Relaxed structures from a DFT study of Ga at the Σ5 (310)[001] symmetric tilt grain boundary in fcc Cu

They can include metastable forms and reference structures, such as a clean host or a free molecule. Learned potentials proposed many of the starting structures, and made any amorphous part.

A periodic cell (Cu159Ga), relaxed in r2SCAN with the first 24 atoms held:
160
Lattice="7.1513 5.6536 0 -7.1513 5.6536 0 0 0 23.2678" pbc="T T T"
Cu 0.894 0.896 0
Cu -4.469 4.713 0
Cu -0.894 4.713 0
Cu 2.682 4.714 0
Cu -2.682 6.549 0
Cu 0.894 6.549 0
Cu 4.47 6.549 0
Cu -0.894 10.367 0
Cu -2.681 3.13 1.147
Cu 0.894 3.131 1.147
Cu -2.682 8.784 1.147
Cu 0.894 8.784 1.147
Cu -0.894 1.404 1.563
Cu -4.469 7.059 1.563
Cu -0.894 7.058 1.563
Cu 2.682 7.058 1.563
Cu -0.894 1.404 21.704
Cu -4.469 7.059 21.704
Cu -0.894 7.058 21.704
Cu 2.682 7.058 21.704
Cu -2.681 3.13 22.12
Cu 0.894 3.131 22.12
Cu -2.682 8.784 22.12
Cu 0.894 8.784 22.12
Cu -6.256 5.356 2.096
Cu -2.682 5.357 2.099
Cu 0.893 5.356 2.096
Cu 4.47 5.357 2.095
Cu -4.468 3.695 2.705
Cu -0.894 3.695 2.704
Cu 2.682 3.697 2.702
Cu -0.892 9.35 2.702
Cu 0.894 1.954 3.287
Cu -2.681 7.61 3.287
Cu 0.895 7.608 3.287
Cu 4.469 7.607 3.288
Cu -4.468 5.932 3.826
Cu -0.892 5.932 3.825
Cu 2.683 5.932 3.824
Cu 6.259 5.932 3.825
Cu -2.68 4.237 4.388
Cu 0.893 4.24 4.384
Cu 4.471 4.243 4.381
Cu 0.897 9.893 4.384
Cu -0.891 2.54 4.969
Cu 2.683 2.543 4.966
Cu -0.891 8.198 4.965
Cu 2.684 8.193 4.969
Cu 0.895 0.84 5.532
Cu -2.68 6.492 5.527
Cu 0.896 6.494 5.532
Cu 4.472 6.493 5.534
Cu -4.467 4.803 6.088
Cu -0.891 4.804 6.088
Cu 2.684 4.81 6.087
Cu -0.89 10.462 6.088
Cu -2.68 8.771 6.641
Cu -2.678 3.103 6.657
Cu 0.897 3.108 6.654
Cu 0.894 8.762 6.652
Cu -0.89 1.409 7.237
Cu -4.475 7.061 7.228
Cu -0.883 7.062 7.227
Cu 2.685 7.064 7.237
Cu -6.255 5.372 7.797
Cu -2.678 5.359 7.797
Cu 0.896 5.374 7.798
Cu 4.473 5.381 7.802
Cu -4.468 3.696 8.34
Cu -0.889 3.695 8.341
Cu 2.676 3.711 8.342
Cu -0.882 9.365 8.343
Cu 0.887 1.96 8.922
Cu 0.905 7.616 8.92
Cu 4.472 7.612 8.931
Ga -2.68 7.608 8.952
Cu -4.485 5.943 9.54
Cu -0.87 5.945 9.541
Cu 2.679 5.958 9.537
Cu 6.265 5.957 9.535
Cu -2.679 4.243 10.074
Cu 0.895 4.254 10.069
Cu 4.473 4.277 10.092
Cu 0.899 9.911 10.071
Cu -0.888 2.527 10.493
Cu 2.662 2.53 10.504
Cu -0.868 8.186 10.504
Cu 2.679 8.183 10.493
Cu 0.908 0.954 11.648
Cu -4.465 4.762 11.642
Cu -0.889 4.758 11.641
Cu 2.673 4.771 11.641
Cu 0.887 6.606 11.644
Cu 4.469 6.603 11.636
Cu -0.878 10.43 11.642
Cu -2.678 6.598 11.738
Cu -0.887 2.524 12.789
Cu 2.682 2.54 12.799
Cu -0.884 8.195 12.799
Cu 2.686 8.18 12.788
Cu -2.677 4.252 13.205
Cu 0.895 4.255 13.211
Cu 4.474 4.261 13.197
Cu 0.902 9.911 13.211
Cu -4.465 5.959 13.741
Cu -0.891 5.959 13.74
Cu 2.683 5.955 13.743
Cu 6.263 5.954 13.745
Cu -2.677 7.622 14.349
Cu 4.474 7.616 14.346
Cu 0.897 1.963 14.351
Cu 0.901 7.618 14.35
Cu -4.464 3.703 14.932
Cu -0.892 3.703 14.932
Cu 2.686 3.705 14.938
Cu -0.891 9.359 14.938
Cu -6.251 5.38 15.47
Cu -2.678 5.381 15.469
Cu 0.895 5.38 15.47
Cu 4.473 5.379 15.467
Cu -0.891 1.416 16.033
Cu -4.466 7.071 16.034
Cu -0.891 7.071 16.033
Cu 2.687 7.069 16.032
Cu -2.679 3.116 16.612
Cu 0.896 3.116 16.614
Cu -2.679 8.769 16.615
Cu 0.898 8.77 16.613
Cu -4.467 4.815 17.18
Cu -0.893 4.814 17.179
Cu 2.683 4.815 17.18
Cu -0.891 10.47 17.181
Cu 0.897 0.848 17.732
Cu -2.679 6.501 17.732
Cu 0.897 6.501 17.732
Cu 4.473 6.501 17.732
Cu -0.893 2.547 18.299
Cu 2.683 2.547 18.3
Cu -0.892 8.201 18.3
Cu 2.684 8.2 18.299
Cu -2.681 4.245 18.88
Cu 0.895 4.246 18.88
Cu 4.471 4.246 18.88
Cu 0.896 9.899 18.88
Cu -4.468 5.936 19.442
Cu -0.893 5.936 19.442
Cu 2.683 5.936 19.442
Cu 6.259 5.936 19.443
Cu 0.895 1.958 19.979
Cu -2.681 7.612 19.978
Cu 0.895 7.612 19.978
Cu 4.471 7.612 19.978
Cu -4.469 3.698 20.565
Cu -0.894 3.698 20.564
Cu 2.682 3.699 20.565
Cu -0.894 9.352 20.565
Cu -6.256 5.358 21.169
Cu -2.68 5.359 21.169
Cu 0.895 5.359 21.169
Cu 4.471 5.358 21.169

A slab (Cu160Ga), relaxed in r2SCAN with the first 24 atoms held:
161
Lattice="7.1513 5.6536 0 -7.1513 5.6536 0 0 0 35.08" pbc="T T F"
Cu -0.896 1.426 16.55
Cu -4.472 7.081 16.55
Cu -0.896 7.08 16.55
Cu 2.679 7.08 16.55
Cu -2.684 3.153 16.962
Cu 0.891 3.153 16.962
Cu -2.684 8.807 16.962
Cu 0.891 8.807 16.962
Cu 0.891 0.918 18.105
Cu -4.472 4.739 18.09
Cu -0.896 4.739 18.09
Cu 2.679 4.74 18.09
Cu -2.684 6.572 18.105
Cu 0.891 6.572 18.105
Cu 4.467 6.572 18.105
Cu -0.896 10.393 18.09
Cu -2.684 3.146 19.253
Cu 0.891 3.147 19.253
Cu -2.684 8.8 19.253
Cu 0.891 8.8 19.253
Cu -0.896 1.416 19.671
Cu -4.472 7.071 19.671
Cu -0.896 7.07 19.671
Cu 2.679 7.07 19.671
Ga 0.898 3.129 5.904
Cu -0.861 4.833 6.469
Cu 2.658 4.831 6.47
Cu -4.454 4.869 6.488
Cu -0.903 10.521 6.485
Cu 0.897 0.868 6.921
Cu -2.646 6.501 6.986
Cu 0.898 6.548 6.991
Cu 4.441 6.502 6.985
Cu -0.941 2.53 7.447
Cu 2.737 2.529 7.447
Cu -0.896 8.216 7.475
Cu 2.692 8.217 7.474
Cu -2.675 4.229 8.015
Cu 4.47 4.229 8.015
Cu 0.896 9.884 8.001
Cu 0.898 4.286 8.122
Cu -4.469 5.973 8.625
Cu -0.895 5.984 8.634
Cu 2.689 5.984 8.635
Cu 6.262 5.973 8.623
Cu 0.896 2.014 9.187
Cu -2.676 7.669 9.191
Cu 0.896 7.679 9.191
Cu 4.468 7.67 9.191
Cu -4.467 3.704 9.749
Cu -0.899 3.698 9.744
Cu 2.691 3.698 9.744
Cu -0.894 9.358 9.748
Cu -6.256 5.388 10.301
Cu -2.682 5.389 10.313
Cu 0.896 5.405 10.341
Cu 4.473 5.39 10.314
Cu -0.891 1.43 10.878
Cu -4.469 7.085 10.879
Cu -0.89 7.087 10.892
Cu 2.683 7.087 10.89
Cu -2.68 3.127 11.45
Cu 0.895 3.13 11.455
Cu -2.681 8.783 11.452
Cu 0.895 8.785 11.451
Cu -4.47 4.825 12.016
Cu -0.895 4.822 12.014
Cu 2.684 4.823 12.014
Cu -0.891 10.478 12.015
Cu 0.893 0.86 12.572
Cu -2.683 6.515 12.581
Cu 0.894 6.519 12.593
Cu 4.472 6.514 12.579
Cu -0.894 2.56 13.144
Cu 2.681 2.561 13.144
Cu -0.896 8.217 13.144
Cu 2.683 8.216 13.145
Cu -2.683 4.259 13.716
Cu 0.893 4.261 13.72
Cu 4.467 4.26 13.717
Cu 0.892 9.914 13.719
Cu -4.473 5.953 14.282
Cu -0.897 5.951 14.282
Cu 2.682 5.952 14.284
Cu 6.256 5.954 14.283
Cu 0.892 1.977 14.821
Cu -2.683 7.63 14.826
Cu 0.891 7.633 14.827
Cu 4.467 7.63 14.826
Cu -4.471 3.717 15.402
Cu -0.896 3.716 15.403
Cu 2.68 3.717 15.405
Cu -0.897 9.372 15.403
Cu -6.258 5.38 16.005
Cu -2.684 5.379 16.005
Cu 0.892 5.379 16.008
Cu 4.469 5.379 16.006
Cu -6.26 5.372 20.2
Cu -2.685 5.373 20.2
Cu 0.891 5.373 20.2
Cu 4.467 5.373 20.199
Cu -4.472 3.712 20.801
Cu -0.897 3.713 20.802
Cu 2.68 3.713 20.801
Cu -0.896 9.366 20.8
Cu 0.892 1.969 21.392
Cu -2.683 7.623 21.392
Cu 0.893 7.623 21.392
Cu 4.468 7.623 21.391
Cu -4.471 5.944 21.931
Cu -0.894 5.944 21.931
Cu 2.682 5.944 21.931
Cu 6.257 5.944 21.931
Cu -2.683 4.255 22.488
Cu 0.894 4.254 22.487
Cu 4.47 4.255 22.488
Cu 0.894 9.908 22.488
Cu -0.894 2.559 23.067
Cu 2.682 2.559 23.066
Cu -0.893 8.213 23.066
Cu 2.682 8.213 23.066
Cu 0.893 0.859 23.637
Cu -2.682 6.513 23.635
Cu 0.894 6.512 23.636
Cu 4.469 6.512 23.635
Cu -4.47 4.821 24.196
Cu -0.895 4.821 24.194
Cu 2.681 4.822 24.194
Cu -0.894 10.475 24.195
Cu -2.683 3.126 24.762
Cu 0.893 3.126 24.762
Cu -2.682 8.78 24.762
Cu 0.894 8.78 24.762
Cu -0.894 1.44 25.332
Cu -4.469 7.094 25.332
Cu -0.894 7.094 25.332
Cu 2.682 7.094 25.332
Cu -6.257 5.411 25.892
Cu -2.681 5.411 25.891
Cu 0.894 5.412 25.892
Cu 4.47 5.411 25.891
Cu -4.469 3.711 26.442
Cu -0.893 3.711 26.441
Cu 2.683 3.712 26.441
Cu -0.892 9.366 26.442
Cu 0.897 1.956 27.066
Cu -2.679 7.611 27.066
Cu 0.896 7.611 27.067
Cu 4.471 7.61 27.067
Cu -4.467 5.944 27.606
Cu -0.892 5.944 27.605
Cu 2.683 5.944 27.606
Cu 6.259 5.944 27.606
Cu -2.679 4.255 28.078
Cu 0.896 4.255 28.078
Cu 4.472 4.256 28.079
Cu 0.897 9.909 28.079
Cu -0.892 2.602 28.58
Cu 2.684 2.603 28.58
Cu -0.892 8.258 28.581
Cu 2.684 8.257 28.582

A slab (Cu159Ga), relaxed in r2SCAN with the first 24 atoms held:
160
Lattice="7.1513 5.6536 0 -7.1513 5.6536 0 0 0 35.08" pbc="T T F"
Cu -0.896 1.426 16.55
Cu -4.472 7.081 16.55
Cu -0.896 7.08 16.55
Cu 2.679 7.08 16.55
Cu -2.684 3.153 16.962
Cu 0.891 3.153 16.962
Cu -2.684 8.807 16.962
Cu 0.891 8.807 16.962
Cu 0.891 0.918 18.105
Cu -4.472 4.739 18.09
Cu -0.896 4.739 18.09
Cu 2.679 4.74 18.09
Cu -2.684 6.572 18.105
Cu 0.891 6.572 18.105
Cu 4.467 6.572 18.105
Cu -0.896 10.393 18.09
Cu -2.684 3.146 19.253
Cu 0.891 3.147 19.253
Cu -2.684 8.8 19.253
Cu 0.891 8.8 19.253
Cu -0.896 1.416 19.671
Cu -4.472 7.071 19.671
Cu -0.896 7.07 19.671
Cu 2.679 7.07 19.671
Cu -4.465 4.874 6.498
Cu -0.89 4.874 6.497
Cu 2.687 4.874 6.499
Cu -0.889 10.528 6.497
Cu 0.899 0.874 7.001
Cu -2.677 6.527 7.001
Cu 0.899 6.527 7.001
Cu 4.475 6.527 7.002
Cu -0.889 2.561 7.478
Cu 2.687 2.56 7.478
Cu -0.889 8.214 7.477
Cu 2.687 8.214 7.478
Cu -2.677 4.227 8.012
Cu 0.898 4.227 8.012
Cu 4.475 4.227 8.013
Cu 0.899 9.881 8.012
Cu -4.466 5.982 8.637
Cu -0.89 5.981 8.636
Cu 2.686 5.982 8.637
Cu 6.262 5.982 8.636
Cu 0.898 2.028 9.194
Cu -2.678 7.681 9.193
Cu 0.897 7.681 9.194
Cu 4.473 7.682 9.195
Cu -4.467 3.709 9.75
Cu -0.891 3.71 9.751
Cu 2.685 3.71 9.75
Cu -0.891 9.363 9.751
Cu -6.255 5.392 10.312
Cu -2.679 5.393 10.312
Cu 0.896 5.393 10.312
Cu 4.473 5.392 10.312
Cu -0.891 1.437 10.884
Cu -4.466 7.09 10.885
Cu -0.891 7.089 10.884
Cu 2.684 7.09 10.885
Cu -2.68 3.133 11.455
Cu 0.896 3.133 11.454
Cu -2.68 8.786 11.454
Cu 0.896 8.786 11.454
Cu -4.468 4.827 12.017
Cu -0.892 4.827 12.019
Cu 2.684 4.827 12.016
Cu -0.891 10.481 12.017
Cu 0.896 0.863 12.577
Cu -2.68 6.516 12.579
Cu 0.895 6.516 12.579
Cu 4.471 6.516 12.578
Cu -0.893 2.562 13.144
Cu 2.683 2.563 13.145
Cu -0.893 8.217 13.146
Cu 2.682 8.216 13.145
Cu -2.683 4.262 13.72
Cu 0.894 4.262 13.719
Cu 4.469 4.262 13.719
Cu 0.893 9.915 13.719
Cu -4.472 5.955 14.285
Cu -0.895 5.954 14.285
Cu 2.681 5.954 14.284
Cu 6.256 5.955 14.284
Cu 0.892 1.978 14.823
Cu -2.684 7.631 14.825
Cu 0.892 7.631 14.825
Cu 4.468 7.631 14.823
Cu -4.472 3.717 15.403
Cu -0.896 3.717 15.402
Cu 2.679 3.718 15.404
Cu -0.896 9.372 15.405
Cu -6.259 5.379 16.006
Cu -2.684 5.38 16.006
Cu 0.892 5.379 16.006
Cu 4.468 5.379 16.006
Cu -6.258 5.372 20.202
Cu -2.686 5.373 20.2
Cu 0.892 5.373 20.201
Cu 4.465 5.372 20.203
Cu -4.472 3.711 20.804
Cu -0.897 3.713 20.799
Cu 2.68 3.71 20.805
Cu -0.896 9.365 20.804
Cu 0.894 1.97 21.394
Cu -2.683 7.622 21.391
Cu 0.891 7.622 21.391
Cu 4.467 7.624 21.395
Cu -4.469 5.945 21.931
Cu -0.895 5.944 21.931
Cu 2.68 5.945 21.931
Cu 6.257 5.949 21.919
Cu -2.681 4.255 22.487
Cu 0.893 4.255 22.486
Cu 4.469 4.252 22.491
Cu 0.895 9.906 22.491
Cu -0.893 2.562 23.066
Cu 2.684 2.557 23.07
Cu -0.894 8.211 23.071
Cu 2.68 8.212 23.069
Cu 0.893 0.858 23.636
Cu -2.679 6.511 23.638
Cu 0.891 6.512 23.638
Cu 4.471 6.512 23.635
Cu -4.468 4.821 24.193
Cu -0.894 4.822 24.198
Cu 2.681 4.82 24.194
Cu -0.893 10.484 24.171
Cu -2.683 3.126 24.762
Cu 0.896 3.126 24.763
Cu -2.683 8.775 24.77
Cu 0.896 8.776 24.771
Cu -0.893 1.439 25.329
Cu -4.473 7.089 25.331
Cu -0.893 7.093 25.347
Cu 2.687 7.088 25.331
Cu -6.256 5.408 25.893
Cu -2.684 5.406 25.893
Cu 0.897 5.406 25.893
Cu 4.47 5.407 25.893
Cu -4.472 3.71 26.444
Cu -0.894 3.712 26.442
Cu 2.688 3.711 26.444
Cu -0.892 9.385 26.404
Cu 0.896 1.957 27.065
Cu -2.691 7.603 27.07
Cu 0.908 7.603 27.07
Cu 4.473 7.611 27.065
Cu -4.476 5.94 27.606
Cu -0.891 5.938 27.625
Cu 2.692 5.94 27.605
Cu 6.259 5.951 27.604
Cu -2.681 4.256 28.079
Cu 0.898 4.257 28.078
Cu 4.479 4.253 28.091
Cu 0.889 9.907 28.092
Cu -0.891 2.607 28.58
Cu 2.672 2.605 28.585
Cu 2.695 8.258 28.585
Ga -0.891 8.242 28.654

A slab (Cu159Ga), relaxed in r2SCAN with the first 24 atoms held:
160
Lattice="7.1513 5.6536 0 -7.1513 5.6536 0 0 0 35.08" pbc="T T F"
Cu -0.896 1.426 16.55
Cu -4.472 7.081 16.55
Cu -0.896 7.08 16.55
Cu 2.679 7.08 16.55
Cu -2.684 3.153 16.962
Cu 0.891 3.153 16.962
Cu -2.684 8.807 16.962
Cu 0.891 8.807 16.962
Cu 0.891 0.918 18.105
Cu -4.472 4.739 18.09
Cu -0.896 4.739 18.09
Cu 2.679 4.74 18.09
Cu -2.684 6.572 18.105
Cu 0.891 6.572 18.105
Cu 4.467 6.572 18.105
Cu -0.896 10.393 18.09
Cu -2.684 3.146 19.253
Cu 0.891 3.147 19.253
Cu -2.684 8.8 19.253
Cu 0.891 8.8 19.253
Cu -0.896 1.416 19.671
Cu -4.472 7.071 19.671
Cu -0.896 7.07 19.671
Cu 2.679 7.07 19.671
Ga -2.678 8.786 5.904
Cu 2.714 4.836 6.469
Cu -4.479 4.87 6.483
Cu -0.879 4.872 6.487
Cu -0.919 10.487 6.468
Cu -2.679 6.524 6.92
Cu 0.866 0.85 6.983
Cu 0.929 6.504 6.984
Cu 4.474 6.552 6.989
Cu 2.634 2.532 7.448
Cu -0.839 8.185 7.446
Cu -0.883 2.566 7.473
Cu 2.679 8.218 7.473
Cu -2.68 4.232 8
Cu 0.901 4.232 8.014
Cu 0.895 9.885 8.013
Cu 4.473 4.289 8.121
Cu -4.466 5.974 8.622
Cu -0.894 5.975 8.624
Cu 2.68 5.987 8.633
Cu 6.264 5.987 8.633
Cu 0.892 2.018 9.19
Cu -2.68 7.669 9.186
Cu 0.899 7.671 9.191
Cu 4.471 7.681 9.19
Cu -4.47 3.706 9.747
Cu -0.891 3.706 9.748
Cu 2.677 3.7 9.744
Cu -0.885 9.354 9.743
Cu -6.254 5.391 10.313
Cu -2.681 5.389 10.3
Cu 0.894 5.391 10.312
Cu 4.472 5.407 10.341
Cu -0.893 1.436 10.888
Cu -4.467 7.085 10.878
Cu -0.893 7.086 10.879
Cu 2.685 7.089 10.891
Cu 0.896 3.129 11.449
Cu -2.681 3.133 11.45
Cu -2.681 8.785 11.455
Cu 0.894 8.784 11.451
Cu -4.468 4.826 12.015
Cu -0.895 4.826 12.015
Cu 2.681 4.824 12.014
Cu -0.892 10.478 12.013
Cu 0.896 0.862 12.578
Cu -2.682 6.515 12.571
Cu 0.893 6.516 12.58
Cu 4.469 6.521 12.593
Cu -0.893 2.563 13.144
Cu 2.681 2.561 13.143
Cu -0.895 8.216 13.144
Cu 2.68 8.218 13.143
Cu -2.684 4.261 13.719
Cu 0.893 4.261 13.716
Cu 4.469 4.262 13.72
Cu 0.891 9.914 13.716
Cu -4.471 5.955 14.283
Cu -0.897 5.954 14.281
Cu 2.679 5.952 14.282
Cu 6.257 5.953 14.284
Cu 0.891 1.977 14.825
Cu -2.684 7.631 14.82
Cu 0.893 7.631 14.826
Cu 4.467 7.634 14.827
Cu -4.473 3.719 15.403
Cu -0.896 3.717 15.402
Cu 2.679 3.716 15.403
Cu -0.896 9.371 15.405
Cu -6.257 5.379 16.006
Cu -2.682 5.38 16.005
Cu 0.891 5.378 16.005
Cu 4.468 5.379 16.009
Cu -6.26 5.373 20.2
Cu -2.686 5.372 20.199
Cu 0.893 5.373 20.2
Cu 4.467 5.373 20.2
Cu -4.472 3.712 20.802
Cu -0.897 3.713 20.801
Cu 2.68 3.713 20.803
Cu -0.896 9.364 20.807
Cu 0.893 1.97 21.394
Cu -2.683 7.623 21.393
Cu 0.893 7.623 21.392
Cu 4.469 7.623 21.393
Cu -4.47 5.945 21.933
Cu -0.894 5.945 21.929
Cu 2.682 5.945 21.934
Cu 6.258 5.944 21.932
Cu -2.684 4.258 22.487
Cu 0.896 4.258 22.488
Cu 4.471 4.255 22.491
Cu 0.894 9.909 22.491
Cu -0.894 2.565 23.064
Cu 2.684 2.561 23.069
Cu -0.893 8.21 23.072
Cu 2.681 8.214 23.069
Cu 0.893 0.859 23.637
Cu -2.68 6.515 23.638
Cu 0.892 6.515 23.635
Cu 4.47 6.513 23.638
Cu -4.471 4.824 24.2
Cu -0.895 4.827 24.194
Cu 2.683 4.824 24.199
Cu -0.894 10.47 24.2
Cu -2.684 3.133 24.76
Cu 0.895 3.133 24.76
Cu -2.676 8.781 24.768
Cu 0.887 8.782 24.768
Cu -0.893 1.443 25.32
Cu -4.471 7.096 25.331
Cu -0.893 7.106 25.348
Cu 2.683 7.097 25.331
Cu -6.265 5.407 25.89
Cu -2.683 5.42 25.891
Cu 0.897 5.42 25.891
Cu 4.478 5.407 25.891
Cu -4.468 3.713 26.441
Cu -0.892 3.702 26.433
Cu 2.684 3.713 26.441
Cu -0.892 9.332 26.508
Cu 0.891 1.954 27.056
Cu -2.649 7.633 27.075
Cu 0.866 7.635 27.075
Cu 4.478 7.609 27.056
Cu -0.892 5.93 27.558
Cu 6.259 5.94 27.59
Cu -4.445 5.96 27.601
Cu 2.662 5.961 27.6
Cu -2.671 4.257 28.073
Cu 0.889 4.256 28.073
Cu 4.453 4.276 28.057
Cu 0.915 9.931 28.057
Cu -0.891 2.597 28.577
Cu 2.668 2.606 28.564
Cu 2.7 8.261 28.565

A slab (Cu159Ga), relaxed in r2SCAN with the first 24 atoms held:
160
Lattice="7.1513 5.6536 0 -7.1513 5.6536 0 0 0 35.08" pbc="T T F"
Cu -0.896 1.426 16.55
Cu -4.472 7.081 16.55
Cu -0.896 7.08 16.55
Cu 2.679 7.08 16.55
Cu -2.684 3.153 16.962
Cu 0.891 3.153 16.962
Cu -2.684 8.807 16.962
Cu 0.891 8.807 16.962
Cu 0.891 0.918 18.105
Cu -4.472 4.739 18.09
Cu -0.896 4.739 18.09
Cu 2.679 4.74 18.09
Cu -2.684 6.572 18.105
Cu 0.891 6.572 18.105
Cu 4.467 6.572 18.105
Cu -0.896 10.393 18.09
Cu -2.684 3.146 19.253
Cu 0.891 3.147 19.253
Cu -2.684 8.8 19.253
Cu 0.891 8.8 19.253
Cu -0.896 1.416 19.671
Cu -4.472 7.071 19.671
Cu -0.896 7.07 19.671
Cu 2.679 7.07 19.671
Cu -4.465 4.922 6.485
Cu -0.889 4.879 6.491
Cu 2.686 4.857 6.493
Cu -0.891 10.535 6.492
Cu 0.887 0.893 6.999
Cu -2.665 6.548 6.997
Cu 0.894 6.517 6.986
Cu 4.477 6.518 6.987
Ga 2.687 8.229 7.326
Cu -0.894 2.567 7.478
Cu 2.686 2.558 7.475
Cu -0.885 8.222 7.478
Cu -2.678 4.242 8.007
Cu 0.893 4.221 8.011
Cu 4.479 4.221 8.011
Cu 0.898 9.894 8.006
Cu -4.466 6.001 8.641
Cu -0.887 5.982 8.633
Cu 2.685 5.968 8.636
Cu 6.257 5.982 8.634
Cu 0.89 2.029 9.198
Cu -2.671 7.682 9.198
Cu 0.897 7.68 9.197
Cu 4.473 7.681 9.197
Cu 2.684 3.703 9.748
Cu -4.467 3.712 9.758
Cu -0.897 3.709 9.753
Cu -0.885 9.362 9.752
Cu -6.253 5.392 10.308
Cu -2.68 5.392 10.307
Cu 0.895 5.389 10.307
Cu 4.474 5.39 10.307
Cu -0.891 1.434 10.887
Cu -4.465 7.091 10.889
Cu -0.891 7.087 10.887
Cu 2.684 7.088 10.879
Cu -2.679 3.133 11.459
Cu 0.896 3.133 11.456
Cu -2.678 8.787 11.454
Cu 0.896 8.786 11.459
Cu -4.468 4.83 12.021
Cu -0.891 4.827 12.018
Cu 2.684 4.826 12.015
Cu -0.893 10.481 12.018
Cu 0.895 0.862 12.579
Cu -2.68 6.516 12.579
Cu 0.897 6.515 12.576
Cu 4.468 6.516 12.577
Cu -0.893 2.563 13.146
Cu 2.682 2.564 13.146
Cu -0.894 8.216 13.145
Cu 2.681 8.216 13.142
Cu -2.683 4.262 13.72
Cu 0.893 4.263 13.719
Cu 4.468 4.263 13.719
Cu 0.893 9.916 13.719
Cu -4.471 5.955 14.287
Cu -0.895 5.956 14.284
Cu 2.68 5.955 14.284
Cu 6.255 5.955 14.283
Cu 0.893 1.978 14.824
Cu -2.684 7.631 14.824
Cu 0.892 7.632 14.823
Cu 4.468 7.631 14.823
Cu -4.472 3.716 15.401
Cu -0.895 3.719 15.404
Cu 2.68 3.719 15.404
Cu -0.896 9.371 15.403
Cu -6.26 5.379 16.006
Cu -2.682 5.379 16.007
Cu 0.893 5.38 16.006
Cu 4.469 5.38 16.006
Cu -6.26 5.373 20.199
Cu -2.685 5.373 20.198
Cu 0.892 5.373 20.2
Cu 4.466 5.373 20.199
Cu -4.472 3.713 20.801
Cu -0.896 3.713 20.801
Cu 2.679 3.713 20.801
Cu -0.896 9.366 20.802
Cu 0.893 1.97 21.392
Cu -2.683 7.623 21.392
Cu 0.893 7.623 21.392
Cu 4.469 7.624 21.392
Cu -4.469 5.945 21.931
Cu -0.894 5.945 21.931
Cu 2.682 5.945 21.931
Cu 6.258 5.945 21.931
Cu -2.682 4.256 22.487
Cu 0.895 4.256 22.487
Cu 4.47 4.256 22.487
Cu 0.894 9.909 22.487
Cu -0.893 2.56 23.066
Cu 2.683 2.56 23.066
Cu -0.894 8.214 23.066
Cu 2.683 8.214 23.066
Cu 0.894 0.859 23.636
Cu -2.682 6.513 23.636
Cu 0.894 6.513 23.636
Cu 4.47 6.513 23.636
Cu -4.469 4.822 24.195
Cu -0.894 4.822 24.194
Cu 2.682 4.822 24.195
Cu -0.894 10.475 24.194
Cu -2.682 3.127 24.761
Cu 0.894 3.127 24.761
Cu -2.682 8.781 24.762
Cu 0.894 8.781 24.761
Cu -0.893 1.441 25.332
Cu -4.469 7.095 25.332
Cu -0.893 7.095 25.332
Cu 2.683 7.095 25.331
Cu -6.256 5.412 25.891
Cu -2.681 5.412 25.891
Cu 0.895 5.412 25.891
Cu 4.471 5.412 25.891
Cu -4.467 3.712 26.441
Cu -0.892 3.713 26.441
Cu 2.684 3.712 26.441
Cu -0.892 9.366 26.441
Cu 0.898 1.958 27.066
Cu -2.679 7.611 27.066
Cu 0.898 7.611 27.066
Cu 4.473 7.611 27.065
Cu -4.467 5.944 27.605
Cu -0.891 5.944 27.605
Cu 2.685 5.944 27.605
Cu 6.26 5.944 27.605
Cu -2.679 4.257 28.078
Cu 0.898 4.256 28.078
Cu 4.473 4.255 28.078
Cu 0.897 9.909 28.077
Cu -0.891 2.604 28.578
Cu 2.685 2.603 28.579
Cu -0.891 8.257 28.579
Cu 2.685 8.257 28.579
